Relaxed structures from a DFT study of CH3CHNCH3 adsorbed on Si-terminated IrSi(011) (axes b < a < c)

They can include metastable forms and reference structures, such as a clean host or a free molecule. Learned potentials proposed many of the starting structures, and made any amorphous part.

A slab (C3H7Ir48NSi48), relaxed in rev-vdW-DF2 with the first 48 atoms held:
107
Lattice="13.176 0 0 -5.5698 11.9409 0 0 0 25" pbc="T T F"
Si 6.923 2.416 6
Si -0.296 2.818 6
Si 2.237 5.401 6
Si 8.194 5.803 6
Si -2.449 8.386 6
Si 3.507 8.788 6
Si 6.04 11.371 6
Si -1.179 11.774 6
Ir 0.398 0.6 6.788
Ir 4.62 2.107 6.788
Ir 8.888 3.585 6.788
Ir -0.066 5.092 6.788
Ir 4.201 6.571 6.788
Ir 8.423 8.078 6.788
Ir -0.485 9.556 6.788
Ir 3.737 11.063 6.788
Ir 6.696 0.194 7.05
Ir 10.963 1.672 7.05
Ir 2.009 3.179 7.05
Ir 6.277 4.657 7.05
Ir -2.677 6.164 7.05
Ir 1.59 7.643 7.05
Ir 5.812 9.15 7.05
Ir -3.096 10.628 7.05
Si 2.703 0.961 7.837
Si 8.66 1.364 7.837
Si 11.193 3.947 7.837
Si 3.973 4.349 7.837
Si 6.506 6.932 7.837
Si -0.713 7.334 7.837
Si 1.82 9.917 7.837
Si 7.777 10.319 7.837
Si 12.434 0.724 8.916
Si 5.215 1.126 8.916
Si 7.747 3.709 8.916
Si 0.528 4.111 8.916
Si 3.061 6.694 8.916
Si 9.018 7.096 8.916
Si -1.625 9.68 8.916
Si 4.331 10.082 8.916
Ir 10.131 0.415 9.704
Ir 1.222 1.894 9.704
Ir 5.444 3.401 9.704
Ir 9.712 4.879 9.704
Ir 0.758 6.386 9.704
Ir 5.025 7.864 9.704
Ir -3.929 9.371 9.704
Ir 0.339 10.849 9.704
Ir 7.523 1.502 9.911
Ir -1.371 2.977 9.904
Ir 7.117 5.96 9.906
Ir -1.848 7.471 9.914
Ir 2.428 8.947 9.911
Ir 6.638 10.454 9.909
Ir -2.26 11.926 9.903
Ir 2.838 4.484 9.969
Si 3.501 2.267 10.742
Si 9.507 2.655 10.732
Si -1.172 5.252 10.749
Si 4.84 5.641 10.724
Si 0.134 8.623 10.743
Si 2.627 11.226 10.744
Si -4.544 11.608 10.724
Si 7.319 8.239 10.751
Si 0.162 2.123 11.891
Si 6.146 2.494 11.874
Si 8.609 5.137 11.881
Si 1.453 5.486 11.876
Si 3.916 8.121 11.883
Si -3.231 8.467 11.887
Si -0.776 11.101 11.876
Si 5.246 11.445 11.874
Ir 6.85 0.291 12.584
Ir 10.994 1.855 12.558
Ir 6.306 4.833 12.577
Ir -2.521 6.26 12.605
Ir 1.611 7.825 12.591
Ir 5.968 9.237 12.597
Ir -3.086 10.807 12.572
Ir 2.106 3.297 12.748
Ir 7.474 11.818 12.735
Ir 4.179 1.344 12.776
Ir 8.383 2.882 12.796
Ir -0.492 4.341 12.819
Ir 3.699 5.862 12.762
Ir 8.01 7.323 12.815
Ir -0.993 8.86 12.804
Ir 3.319 10.31 12.812
Si 9.111 0.655 13.411
Si 4.436 3.614 13.379
Si 10.35 4.04 13.411
Si -0.274 6.629 13.415
Si 5.665 7.021 13.404
Si 8.221 9.613 13.426
Si 0.982 10.021 13.411
Si 1.878 0.99 13.586
C 1.53 3.094 14.839
H 0.444 3.392 14.868
N 1.619 1.674 15.149
H 2.196 5.048 15.519
C 2.276 3.991 15.815
H 3.344 3.718 15.866
H 0.988 0.057 16.312
C 0.932 1.155 16.316
H -0.137 1.447 16.314
H 1.856 3.885 16.831
H 1.392 1.522 17.247

A slab (C3H7Ir48NSi48), relaxed in rev-vdW-DF2 with the first 48 atoms held:
107
Lattice="13.176 0 0 -5.5698 11.9409 0 0 0 25" pbc="T T F"
Si 6.923 2.416 6
Si -0.296 2.818 6
Si 2.237 5.401 6
Si 8.194 5.803 6
Si -2.449 8.386 6
Si 3.507 8.788 6
Si 6.04 11.371 6
Si -1.179 11.774 6
Ir 0.398 0.6 6.788
Ir 4.62 2.107 6.788
Ir 8.888 3.585 6.788
Ir -0.066 5.092 6.788
Ir 4.201 6.571 6.788
Ir 8.423 8.078 6.788
Ir -0.485 9.556 6.788
Ir 3.737 11.063 6.788
Ir 6.696 0.194 7.05
Ir 10.963 1.672 7.05
Ir 2.009 3.179 7.05
Ir 6.277 4.657 7.05
Ir -2.677 6.164 7.05
Ir 1.59 7.643 7.05
Ir 5.812 9.15 7.05
Ir -3.096 10.628 7.05
Si 2.703 0.961 7.837
Si 8.66 1.364 7.837
Si 11.193 3.947 7.837
Si 3.973 4.349 7.837
Si 6.506 6.932 7.837
Si -0.713 7.334 7.837
Si 1.82 9.917 7.837
Si 7.777 10.319 7.837
Si 12.434 0.724 8.916
Si 5.215 1.126 8.916
Si 7.747 3.709 8.916
Si 0.528 4.111 8.916
Si 3.061 6.694 8.916
Si 9.018 7.096 8.916
Si -1.625 9.68 8.916
Si 4.331 10.082 8.916
Ir 10.131 0.415 9.704
Ir 1.222 1.894 9.704
Ir 5.444 3.401 9.704
Ir 9.712 4.879 9.704
Ir 0.758 6.386 9.704
Ir 5.025 7.864 9.704
Ir -3.929 9.371 9.704
Ir 0.339 10.849 9.704
Ir 7.524 1.505 9.913
Ir -1.375 2.977 9.912
Ir 2.839 4.49 9.915
Ir 7.113 5.962 9.912
Ir -1.848 7.477 9.914
Ir 2.428 8.949 9.914
Ir 6.64 10.463 9.914
Ir -2.255 11.935 9.901
Si 3.511 2.274 10.747
Si 9.506 2.652 10.742
Si -1.174 5.259 10.743
Si 4.82 5.637 10.75
Si 7.317 8.246 10.731
Si 0.134 8.623 10.738
Si 2.625 11.231 10.745
Si -4.542 11.604 10.722
Si 0.114 2.149 11.884
Si 6.139 2.504 11.885
Si 8.6 5.124 11.879
Si 1.457 5.483 11.885
Si 3.91 8.113 11.885
Si -3.257 8.48 11.905
Si -0.772 11.104 11.878
Si 5.243 11.448 11.877
Ir 6.848 0.289 12.598
Ir 10.983 1.847 12.587
Ir 2.158 3.268 12.604
Ir 6.295 4.841 12.598
Ir -2.528 6.26 12.591
Ir 1.604 7.825 12.588
Ir 5.968 9.232 12.573
Ir -3.081 10.816 12.556
Ir 4.2 1.349 12.804
Ir 8.379 2.884 12.805
Ir -0.487 4.336 12.806
Ir 3.688 5.874 12.81
Ir 7.999 7.313 12.773
Ir -1.007 8.856 12.797
Ir 3.313 10.303 12.808
Ir 7.478 11.82 12.761
Si 9.1 0.647 13.416
Si 1.855 1.038 13.41
Si 4.415 3.63 13.41
Si 10.356 4.044 13.411
Si -0.274 6.62 13.409
Si 5.67 7.036 13.426
Si 0.973 10.015 13.414
Si 8.199 9.612 13.519
H 6.67 11.669 15.332
H -3.601 7.728 15.431
H -2.654 9.229 15.44
N 8.438 9.499 15.4
H 5.718 10.2 15.375
C -3.555 8.746 15.845
C 6.429 10.798 15.977
C 7.645 10.018 16.283
H -3.516 8.715 16.943
H 5.944 11.145 16.897
H 7.913 9.851 17.335

A slab (C3H7Ir48NSi48), relaxed in rev-vdW-DF2 with the first 48 atoms held:
107
Lattice="13.176 0 0 -5.5698 11.9409 0 0 0 25" pbc="T T F"
Si 6.923 2.416 6
Si -0.296 2.818 6
Si 2.237 5.401 6
Si 8.194 5.803 6
Si -2.449 8.386 6
Si 3.507 8.788 6
Si 6.04 11.371 6
Si -1.179 11.774 6
Ir 0.398 0.6 6.788
Ir 4.62 2.107 6.788
Ir 8.888 3.585 6.788
Ir -0.066 5.092 6.788
Ir 4.201 6.571 6.788
Ir 8.423 8.078 6.788
Ir -0.485 9.556 6.788
Ir 3.737 11.063 6.788
Ir 6.696 0.194 7.05
Ir 10.963 1.672 7.05
Ir 2.009 3.179 7.05
Ir 6.277 4.657 7.05
Ir -2.677 6.164 7.05
Ir 1.59 7.643 7.05
Ir 5.812 9.15 7.05
Ir -3.096 10.628 7.05
Si 2.703 0.961 7.837
Si 8.66 1.364 7.837
Si 11.193 3.947 7.837
Si 3.973 4.349 7.837
Si 6.506 6.932 7.837
Si -0.713 7.334 7.837
Si 1.82 9.917 7.837
Si 7.777 10.319 7.837
Si 12.434 0.724 8.916
Si 5.215 1.126 8.916
Si 7.747 3.709 8.916
Si 0.528 4.111 8.916
Si 3.061 6.694 8.916
Si 9.018 7.096 8.916
Si -1.625 9.68 8.916
Si 4.331 10.082 8.916
Ir 10.131 0.415 9.704
Ir 1.222 1.894 9.704
Ir 5.444 3.401 9.704
Ir 9.712 4.879 9.704
Ir 0.758 6.386 9.704
Ir 5.025 7.864 9.704
Ir -3.929 9.371 9.704
Ir 0.339 10.849 9.704
Ir 7.525 1.504 9.915
Ir -1.376 2.979 9.915
Ir 2.839 4.492 9.915
Ir 7.114 5.963 9.913
Ir -1.85 7.477 9.909
Ir 2.43 8.95 9.907
Ir 6.64 10.461 9.912
Ir -2.259 11.931 9.911
Si 3.515 2.272 10.738
Si -1.17 5.261 10.733
Si 4.821 5.638 10.735
Si 7.31 8.246 10.742
Si 0.145 8.616 10.725
Si 2.626 11.231 10.747
Si -4.555 11.607 10.743
Si 9.505 2.651 10.751
Si 0.105 2.139 11.88
Si 6.145 2.495 11.884
Si 8.593 5.124 11.884
Si 1.427 5.494 11.9
Si 3.907 8.118 11.879
Si -3.251 8.464 11.873
Si -0.769 11.104 11.883
Si 5.253 11.46 11.885
Ir 6.843 0.282 12.607
Ir 10.98 1.857 12.601
Ir 2.156 3.27 12.582
Ir 6.288 4.839 12.586
Ir -2.524 6.248 12.555
Ir 1.598 7.822 12.576
Ir 5.961 9.244 12.596
Ir -3.079 10.803 12.585
Ir 4.197 1.349 12.802
Ir 8.374 2.889 12.812
Ir -0.489 4.333 12.786
Ir 3.679 5.869 12.794
Ir 7.998 7.317 12.803
Ir -1.02 8.835 12.753
Ir 3.313 10.305 12.802
Ir 7.492 11.839 12.805
Si 9.1 0.644 13.412
Si 1.864 1.057 13.409
Si 4.412 3.631 13.401
Si 10.356 4.055 13.426
Si 5.659 7.029 13.41
Si 8.215 9.601 13.414
Si 0.966 9.991 13.412
Si -0.301 6.626 13.539
H 1.413 4.603 15.169
H 2.344 6.085 15.202
N -0.363 6.703 15.443
H -2.442 6.972 15.612
H -1.496 8.472 15.583
C 1.691 5.444 15.836
C -1.518 7.443 15.976
C 0.503 6.196 16.262
H 2.264 5.07 16.692
H -1.49 7.452 17.074
H 0.322 6.358 17.333

A slab (C3H7Ir48NSi48), relaxed in rev-vdW-DF2 with the first 48 atoms held:
107
Lattice="13.176 0 0 -5.5698 11.9409 0 0 0 25" pbc="T T F"
Si 6.923 2.416 6
Si -0.296 2.818 6
Si 2.237 5.401 6
Si 8.194 5.803 6
Si -2.449 8.386 6
Si 3.507 8.788 6
Si 6.04 11.371 6
Si -1.179 11.774 6
Ir 0.398 0.6 6.788
Ir 4.62 2.107 6.788
Ir 8.888 3.585 6.788
Ir -0.066 5.092 6.788
Ir 4.201 6.571 6.788
Ir 8.423 8.078 6.788
Ir -0.485 9.556 6.788
Ir 3.737 11.063 6.788
Ir 6.696 0.194 7.05
Ir 10.963 1.672 7.05
Ir 2.009 3.179 7.05
Ir 6.277 4.657 7.05
Ir -2.677 6.164 7.05
Ir 1.59 7.643 7.05
Ir 5.812 9.15 7.05
Ir -3.096 10.628 7.05
Si 2.703 0.961 7.837
Si 8.66 1.364 7.837
Si 11.193 3.947 7.837
Si 3.973 4.349 7.837
Si 6.506 6.932 7.837
Si -0.713 7.334 7.837
Si 1.82 9.917 7.837
Si 7.777 10.319 7.837
Si 12.434 0.724 8.916
Si 5.215 1.126 8.916
Si 7.747 3.709 8.916
Si 0.528 4.111 8.916
Si 3.061 6.694 8.916
Si 9.018 7.096 8.916
Si -1.625 9.68 8.916
Si 4.331 10.082 8.916
Ir 10.131 0.415 9.704
Ir 1.222 1.894 9.704
Ir 5.444 3.401 9.704
Ir 9.712 4.879 9.704
Ir 0.758 6.386 9.704
Ir 5.025 7.864 9.704
Ir -3.929 9.371 9.704
Ir 0.339 10.849 9.704
Ir 3.338 0.001 9.86
Ir 7.516 1.498 9.912
Ir -1.376 2.972 9.9
Ir 2.834 4.474 9.931
Ir 7.112 5.967 9.917
Ir -1.856 7.464 9.911
Ir 2.428 8.943 9.905
Ir 6.645 10.487 9.991
Si -4.507 11.628 10.61
Si 9.488 2.662 10.716
Si -1.174 5.245 10.731
Si 4.823 5.625 10.741
Si 0.133 8.614 10.707
Si 2.603 11.221 10.737
Si 3.491 2.263 10.774
Si 7.319 8.225 10.777
Si 0.102 2.064 11.87
Si 6.104 2.46 11.889
Si 8.56 5.115 11.895
Si 1.441 5.377 11.896
Si 3.886 8.053 11.888
Si -3.29 8.399 11.913
Si -0.771 11.053 11.854
Si 5.139 11.358 11.858
Ir -3.104 10.746 12.335
Ir 10.927 1.786 12.495
Ir 1.573 7.75 12.534
Ir 6.821 0.244 12.6
Ir 6.266 4.801 12.594
Ir -2.538 6.2 12.576
Ir 5.925 9.152 12.576
Ir 7.368 11.689 12.573
Ir 2.111 3.138 12.68
Ir -1.028 8.793 12.746
Ir 4.181 1.274 12.811
Ir 8.343 2.842 12.776
Ir -0.516 4.253 12.784
Ir 3.657 5.799 12.782
Ir 3.261 10.241 12.796
Ir 7.994 7.313 12.855
Si 9.059 0.603 13.416
Si 4.379 3.564 13.424
Si 10.323 3.981 13.383
Si -0.291 6.551 13.391
Si 5.628 6.978 13.448
Si 0.931 9.949 13.406
Si 1.868 0.811 13.476
Si 8.247 9.636 13.573
N 0.546 0.167 14.62
H -0.073 2.144 15.01
C -4.918 10.701 15.22
C -0.116 1.157 15.491
H 6.124 10.415 15.579
H 12.007 0.897 15.661
H -3.966 10.628 15.775
C 7.082 10.351 16.122
H 7.199 9.306 16.447
H 0.416 1.207 16.456
H 7.027 10.976 17.026

A slab (C3H7Ir48NSi48), relaxed in rev-vdW-DF2 with the first 48 atoms held:
107
Lattice="13.176 0 0 -5.5698 11.9409 0 0 0 25" pbc="T T F"
Si 6.923 2.416 6
Si -0.296 2.818 6
Si 2.237 5.401 6
Si 8.194 5.803 6
Si -2.449 8.386 6
Si 3.507 8.788 6
Si 6.04 11.371 6
Si -1.179 11.774 6
Ir 0.398 0.6 6.788
Ir 4.62 2.107 6.788
Ir 8.888 3.585 6.788
Ir -0.066 5.092 6.788
Ir 4.201 6.571 6.788
Ir 8.423 8.078 6.788
Ir -0.485 9.556 6.788
Ir 3.737 11.063 6.788
Ir 6.696 0.194 7.05
Ir 10.963 1.672 7.05
Ir 2.009 3.179 7.05
Ir 6.277 4.657 7.05
Ir -2.677 6.164 7.05
Ir 1.59 7.643 7.05
Ir 5.812 9.15 7.05
Ir -3.096 10.628 7.05
Si 2.703 0.961 7.837
Si 8.66 1.364 7.837
Si 11.193 3.947 7.837
Si 3.973 4.349 7.837
Si 6.506 6.932 7.837
Si -0.713 7.334 7.837
Si 1.82 9.917 7.837
Si 7.777 10.319 7.837
Si 12.434 0.724 8.916
Si 5.215 1.126 8.916
Si 7.747 3.709 8.916
Si 0.528 4.111 8.916
Si 3.061 6.694 8.916
Si 9.018 7.096 8.916
Si -1.625 9.68 8.916
Si 4.331 10.082 8.916
Ir 10.131 0.415 9.704
Ir 1.222 1.894 9.704
Ir 5.444 3.401 9.704
Ir 9.712 4.879 9.704
Ir 0.758 6.386 9.704
Ir 5.025 7.864 9.704
Ir -3.929 9.371 9.704
Ir 0.339 10.849 9.704
Ir 7.516 1.496 9.904
Ir -1.378 2.972 9.907
Ir 2.828 4.497 9.896
Ir 7.117 5.965 9.894
Ir -1.854 7.467 9.912
Ir 2.426 8.941 9.904
Ir 6.639 10.45 9.912
Ir 3.337 0.04 9.994
Si 3.5 2.322 10.725
Si 9.501 2.646 10.72
Si -1.18 5.253 10.736
Si 4.811 5.644 10.705
Si 7.311 8.236 10.748
Si 0.131 8.608 10.729
Si 2.64 11.215 10.73
Si -4.56 11.604 10.733
Si 0.088 2.109 11.876
Si 6.08 2.453 11.89
Si 8.589 5.1 11.87
Si 1.426 5.434 11.872
Si 3.909 8.087 11.883
Si -3.25 8.421 11.887
Si -0.794 11 11.87
Si 5.247 11.416 11.88
Ir 6.842 0.222 12.542
Ir 2.169 3.221 12.542
Ir 6.27 4.801 12.474
Ir 10.955 1.824 12.562
Ir -2.539 6.215 12.595
Ir 1.599 7.776 12.555
Ir 5.955 9.203 12.598
Ir -3.118 10.739 12.569
Ir 4.183 1.194 12.793
Ir 8.337 2.845 12.765
Ir -0.507 4.29 12.783
Ir 3.663 5.818 12.756
Ir 7.983 7.272 12.799
Ir -1.005 8.796 12.799
Ir 3.311 10.267 12.798
Ir 7.474 11.809 12.789
Si 9.084 0.617 13.389
Si 1.837 1.03 13.396
Si 10.318 4.002 13.411
Si -0.276 6.564 13.415
Si 5.646 6.959 13.402
Si 8.2 9.555 13.422
Si 0.983 9.951 13.408
Si 4.349 3.639 13.525
C 4.846 1.574 14.83
H 5.918 1.277 14.852
N 4.744 3 15.073
H -1.442 11.587 15.558
C 4.074 0.713 15.82
H 3.015 1.013 15.877
H 6.594 3.293 16.06
C 5.527 3.578 16.146
H 5.461 4.674 16.1
H 4.51 0.841 16.829
H 5.156 3.249 17.131
